Relaxed crystal structures

Nd2Pd5Ge2 (P4/mmm), relaxed in r2SCAN:
{"group": "P4/mmm", "cell": {"a": 4.282, "c": 9.1}, "sites": [["Nd", "1a", 0, 0, 0], ["Nd", "1b", 0, 0, 0.5], ["Pd", "1c", 0.5, 0.5, 0], ["Pd", "4i", 0, 0.5, 0.2255], ["Ge", "2h", 0.5, 0.5, 0.3636]]}

LiSr2Ge3 (Pnnm), relaxed in r2SCAN:
{"group": "Pnnm", "cell": {"a": 11.103, "b": 11.853, "c": 4.615}, "sites": [["Li", "4g", 0.1403, 0.2142, 0], ["Sr", "4g", 0.1788, 0.928, 0], ["Sr", "4g", 0.4502, 0.1507, 0], ["Ge", "4g", 0.1095, 0.4585, 0], ["Ge", "4g", 0.2463, 0.6354, 0], ["Ge", "4g", 0.4669, 0.5996, 0]]}

TbPd2Ge (Pnma), relaxed in r2SCAN:
{"group": "Pnma", "cell": {"a": 7.395, "b": 7.06, "c": 5.59}, "sites": [["Tb", "4c", 0.0293, 0.25, 0.1471], ["Pd", "8d", 0.1812, 0.0515, 0.587], ["Ge", "4c", 0.3791, 0.25, 0.8539]]}
